Relaxed structures: R-3m LiPb(11-20) on Fm-3m TiN(100)

3 cells of LiPb(11-20) on 6 of TiN(100), with [2-201] along [011]; the film is strained by +3.9% and −1.8% in the plane and −1.3% along its normal. The learned potential PET-MAD placed the film on the substrate, for up to three pairs of terminations. DFT then relaxed up to 6 Å on each side of the interface, with the rest of the substrate held and the rest of the film rigid, and the same atoms of each slab alone.

The interface (15 Li, 36 N, 15 Pb and 36 Ti atoms), relaxed in r2SCAN+rVV10:
102
Lattice="5.9858 0 0 0 8.9787 0 0 0 38.4" pbc="T T F"
N 0.001 0 7.673
N 2.994 0 7.673
N 0.001 2.993 7.673
N 2.994 2.993 7.673
N 0.001 5.985 7.673
N 2.994 5.985 7.673
Ti 1.496 1.494 7.855
Ti 4.489 1.494 7.855
Ti 1.496 4.487 7.855
Ti 4.489 4.487 7.855
Ti 1.496 7.48 7.855
Ti 4.489 7.48 7.855
N 1.496 1.495 9.836
N 4.489 1.495 9.836
N 1.496 4.488 9.836
N 4.489 4.488 9.836
N 1.496 7.481 9.836
N 4.489 7.481 9.836
Ti 2.991 2.991 9.856
Ti 5.984 2.991 9.856
Ti 2.991 5.984 9.856
Ti 5.984 5.984 9.856
Ti 2.991 8.977 9.856
Ti 5.984 8.977 9.856
Ti 1.494 1.496 11.936
Ti 4.487 1.496 11.936
Ti 1.494 4.489 11.936
Ti 4.487 4.489 11.936
Ti 1.494 7.482 11.936
Ti 4.487 7.482 11.936
N -0.001 2.992 11.966
N 2.992 2.992 11.966
N -0.001 5.984 11.966
N 2.992 5.984 11.966
N -0.001 8.977 11.966
N 2.992 8.977 11.966
N 1.495 1.496 14.04
N 4.487 1.496 14.048
N 1.494 4.489 14.05
N 4.49 4.488 14.04
N 1.495 7.481 14.05
N 4.486 7.483 14.041
Ti 5.983 0.002 14.088
Ti 2.992 2.989 14.088
Ti 5.985 2.995 14.085
Ti 2.991 5.985 14.085
Ti 5.984 5.985 14.085
Ti 2.99 8.975 14.084
Ti 1.494 1.495 16.15
N 2.989 -0.001 16.196
N 5.981 0.001 16.191
Ti 4.487 1.496 16.174
N 0 2.993 16.197
N 2.993 2.992 16.192
Ti 1.499 4.486 16.177
Ti 4.489 4.487 16.152
N 0.003 5.984 16.188
N 2.986 5.987 16.189
Ti 1.488 7.485 16.178
Ti 4.488 7.485 16.153
Ti 5.97 0.015 18.203
N 1.495 1.496 18.204
Ti 0.02 3.001 18.244
Ti 3.004 2.978 18.202
N 4.484 4.496 18.234
Ti 3.012 5.994 18.206
Ti 5.964 5.977 18.207
N 4.491 7.475 18.231
Ti 2.969 8.972 18.245
N 4.487 1.497 18.371
N 1.524 4.488 18.36
N 1.466 7.484 18.361
Li 4.488 1.505 20.5
Li 1.834 4.435 20.475
Li 1.159 7.542 20.473
Pb 1.494 1.505 20.995
Pb 5.054 4.546 21.079
Pb 3.926 7.463 21.075
Pb 1.472 5.998 23.275
Pb 5.623 0.046 23.444
Pb 3.326 2.976 23.442
Li 0.356 3.081 23.487
Li 2.602 8.909 23.485
Li 4.461 5.999 23.665
Pb 1.495 1.525 25.948
Li 4.488 1.525 25.948
Li 2.493 4.518 25.948
Pb 5.486 4.518 25.948
Li 0.498 7.511 25.948
Pb 3.49 7.511 25.948
Li 2.493 0.034 28.367
Pb 5.488 0.03 28.447
Li 0.498 3.027 28.367
Pb 3.493 3.023 28.447
Pb 1.497 6.016 28.447
Li 4.488 6.02 28.367
Pb 1.496 1.532 30.863
Li 4.49 1.531 30.857
Li 2.495 4.524 30.857
Pb 5.487 4.525 30.863
Li 0.5 7.516 30.857
Pb 3.492 7.518 30.863

The strained slab of R-3m LiPb(11-20) alone (15 Li and 15 Pb atoms), relaxed in r2SCAN+rVV10:
30
Lattice="5.9858 0 0 0 8.9787 0 0 0 23.04" pbc="T T F"
Li 4.504 1.546 6.544
Li 0.523 7.528 6.544
Pb 1.506 1.532 6.596
Li 2.493 4.532 6.55
Pb 5.479 4.547 6.592
Pb 3.511 7.513 6.588
Pb 3.425 2.98 8.97
Pb 1.431 5.974 8.973
Pb 5.433 8.969 8.966
Li 0.422 2.979 9.074
Li 4.414 5.973 9.083
Li 2.429 8.95 9.076
Pb 1.474 1.518 11.521
Li 4.466 1.518 11.521
Li 2.471 4.511 11.521
Pb 5.464 4.511 11.521
Li 0.476 7.504 11.521
Pb 3.469 7.504 11.521
Li 2.471 0.027 13.941
Li 0.476 3.02 13.941
Li 4.466 6.013 13.941
Pb 5.466 0.023 14.021
Pb 3.471 3.016 14.021
Pb 1.476 6.008 14.021
Pb 1.475 1.525 16.437
Li 4.469 1.523 16.43
Li 2.473 4.516 16.43
Pb 5.465 4.518 16.437
Li 0.478 7.509 16.43
Pb 3.47 7.51 16.437
